Relaxed structures: Hf(0001) on LiCl(001) (rock salt structure)

The metal film is strained to fit the substrate, and the learned potential PET-MAD placed it. DFT then relaxed the substrate's upper half and the film's two nearest planes, with the rest of the film rigid.

The substrate's slab alone (40 Cl and 40 Li atoms), relaxed in r2SCAN+rVV10:
80
Lattice="3.592 10.776 0 -10.776 3.592 0 0 0 29.4951" pbc="T T F"
Cl -1.797 1.793 5.5
Cl -8.981 5.385 5.5
Cl -5.389 5.385 5.5
Cl -1.797 5.385 5.5
Cl 1.795 5.385 5.5
Cl -5.389 8.977 5.5
Cl -1.797 8.977 5.5
Cl 1.795 8.977 5.5
Cl -5.389 12.569 5.5
Cl -1.797 12.569 5.5
Li -7.186 3.589 5.667
Li -3.594 3.589 5.667
Li -0.002 3.589 5.667
Li -7.186 7.181 5.667
Li -3.594 7.181 5.667
Li -0.002 7.181 5.667
Li -7.186 10.773 5.667
Li -3.594 10.773 5.667
Li -0.002 10.773 5.667
Li 3.59 10.773 5.667
Cl 0 0 8.105
Li -5.388 1.796 8.105
Li -1.796 1.796 8.105
Cl -7.184 3.592 8.105
Cl -3.592 3.592 8.105
Cl 0 3.592 8.105
Li -8.98 5.388 8.105
Li -5.388 5.388 8.105
Li -1.796 5.388 8.105
Li 1.796 5.388 8.105
Cl -7.184 7.184 8.105
Cl -3.592 7.184 8.105
Cl 0 7.184 8.105
Li -5.388 8.98 8.105
Li -1.796 8.98 8.105
Li 1.796 8.98 8.105
Cl -7.184 10.776 8.105
Cl -3.592 10.776 8.105
Cl 0 10.776 8.105
Li -5.388 12.572 8.105
Cl -1.8 1.801 10.621
Cl -8.986 5.378 10.645
Cl -1.803 5.389 10.647
Cl 1.796 5.388 10.644
Cl -5.389 8.979 10.648
Cl -1.793 8.981 10.648
Cl 1.803 8.982 10.645
Cl -5.393 12.578 10.646
Cl -1.802 12.569 10.646
Li 0 0.005 10.704
Li -7.193 3.586 10.718
Li -3.588 3.582 10.696
Li -0.008 3.598 10.701
Cl -5.403 5.378 10.659
Li -7.189 7.182 10.71
Li -3.593 7.186 10.702
Li 0.009 7.188 10.699
Li -7.176 10.787 10.698
Li -3.596 10.78 10.7
Li 0.009 10.774 10.693
Li -1.809 1.825 13.115
Li -9.001 5.396 13.081
Li -5.393 5.389 13.061
Li -1.802 5.395 13.054
Li -8.973 8.983 13.081
Li -5.39 8.983 13.059
Li -1.793 8.979 13.054
Li 1.797 8.964 13.093
Li -1.774 12.537 13.055
Li -5.379 12.576 13.135
Cl -7.189 3.61 13.236
Cl -3.596 3.581 13.244
Cl -0.008 3.594 13.239
Cl -7.199 7.186 13.235
Cl -3.601 7.183 13.23
Cl -0.001 7.174 13.237
Cl -3.585 10.774 13.245
Cl 0.028 10.767 13.238
Cl -10.743 3.599 13.259
Cl -7.173 10.786 13.253

The substrate's slab alone (40 Cl and 40 Li atoms), relaxed in r2SCAN+rVV10:
80
Lattice="3.592 10.776 0 -10.776 3.592 0 0 0 29.4951" pbc="T T F"
Cl -1.797 1.793 5.5
Cl -8.981 5.385 5.5
Cl -5.389 5.385 5.5
Cl -1.797 5.385 5.5
Cl 1.795 5.385 5.5
Cl -5.389 8.977 5.5
Cl -1.797 8.977 5.5
Cl 1.795 8.977 5.5
Cl -5.389 12.569 5.5
Cl -1.797 12.569 5.5
Li -7.186 3.589 5.667
Li -3.594 3.589 5.667
Li -0.002 3.589 5.667
Li -7.186 7.181 5.667
Li -3.594 7.181 5.667
Li -0.002 7.181 5.667
Li -7.186 10.773 5.667
Li -3.594 10.773 5.667
Li -0.002 10.773 5.667
Li 3.59 10.773 5.667
Cl 0 0 8.105
Li -5.388 1.796 8.105
Li -1.796 1.796 8.105
Cl -7.184 3.592 8.105
Cl -3.592 3.592 8.105
Cl 0 3.592 8.105
Li -8.98 5.388 8.105
Li -5.388 5.388 8.105
Li -1.796 5.388 8.105
Li 1.796 5.388 8.105
Cl -7.184 7.184 8.105
Cl -3.592 7.184 8.105
Cl 0 7.184 8.105
Li -5.388 8.98 8.105
Li -1.796 8.98 8.105
Li 1.796 8.98 8.105
Cl -7.184 10.776 8.105
Cl -3.592 10.776 8.105
Cl 0 10.776 8.105
Li -5.388 12.572 8.105
Cl -1.802 1.792 10.638
Cl -8.985 5.385 10.638
Cl -5.393 5.385 10.638
Cl -1.801 5.385 10.638
Cl 1.79 5.385 10.638
Cl -5.394 8.976 10.638
Cl -1.802 8.976 10.638
Cl 1.79 8.976 10.638
Cl -5.393 12.569 10.638
Cl -1.802 12.568 10.638
Li -7.19 3.588 10.696
Li -3.598 3.588 10.696
Li -0.006 3.588 10.696
Li -7.19 7.18 10.696
Li -3.598 7.18 10.696
Li -0.006 7.18 10.696
Li -7.19 10.772 10.696
Li -3.598 10.772 10.696
Li -0.006 10.772 10.696
Li 3.586 10.772 10.696
Li -1.8 1.793 13.073
Li -8.983 5.385 13.073
Li -5.391 5.385 13.073
Li -1.799 5.385 13.073
Li 1.792 5.385 13.073
Li -5.392 8.977 13.073
Li -1.8 8.977 13.073
Li 1.793 8.977 13.073
Li -5.391 12.569 13.073
Li -1.799 12.569 13.073
Cl -7.191 3.588 13.239
Cl -3.599 3.588 13.239
Cl -0.007 3.588 13.239
Cl -7.191 7.18 13.239
Cl -3.599 7.18 13.239
Cl -0.007 7.18 13.239
Cl -7.191 10.772 13.239
Cl -3.599 10.772 13.239
Cl -0.007 10.772 13.239
Cl 3.585 10.772 13.239

The strained film alone (60 Hf atoms), relaxed in r2SCAN+rVV10:
60
Lattice="3.592 10.776 0 -10.776 3.592 0 0 0 29.4951" pbc="T T F"
Hf -1.293 0.947 15.538
Hf 0.383 3.581 15.538
Hf -2.73 3.821 15.538
Hf -5.843 4.06 15.538
Hf -8.956 4.3 15.538
Hf 2.06 6.216 15.538
Hf -1.053 6.455 15.538
Hf -4.167 6.694 15.538
Hf -7.28 6.934 15.538
Hf 0.623 9.089 15.538
Hf -2.49 9.329 15.538
Hf -5.603 9.568 15.538
Hf -0.814 11.963 15.538
Hf -3.927 12.202 15.538
Hf -7.04 12.442 15.538
Hf 0.362 1.777 17.912
Hf -2.751 2.017 17.912
Hf -5.864 2.256 17.912
Hf -1.075 4.651 17.912
Hf -4.188 4.89 17.912
Hf -7.301 5.13 17.912
Hf 0.602 7.285 17.912
Hf -2.511 7.525 17.912
Hf -5.625 7.764 17.912
Hf -8.738 8.004 17.912
Hf 2.278 9.919 17.912
Hf -0.835 10.159 17.912
Hf -3.948 10.398 17.912
Hf -7.061 10.638 17.912
Hf -5.385 13.272 17.912
Hf -1.32 0.939 20.558
Hf 0.356 3.573 20.558
Hf -2.757 3.812 20.558
Hf -5.87 4.052 20.558
Hf -8.983 4.291 20.558
Hf 2.032 6.207 20.558
Hf -1.081 6.446 20.558
Hf -4.194 6.686 20.558
Hf -7.307 6.925 20.558
Hf 0.596 9.081 20.558
Hf -2.517 9.32 20.558
Hf -5.631 9.56 20.558
Hf -0.841 11.954 20.558
Hf -3.954 12.194 20.558
Hf -7.067 12.433 20.558
Hf 0.276 1.737 23.072
Hf -2.837 1.976 23.072
Hf -5.95 2.216 23.072
Hf -1.161 4.611 23.072
Hf -4.274 4.85 23.072
Hf -7.387 5.09 23.072
Hf 0.516 7.245 23.072
Hf -2.597 7.484 23.072
Hf -5.71 7.724 23.072
Hf -8.823 7.963 23.072
Hf 2.192 9.879 23.072
Hf -0.921 10.118 23.072
Hf -4.034 10.358 23.072
Hf -7.147 10.597 23.072
Hf -5.471 13.231 23.072
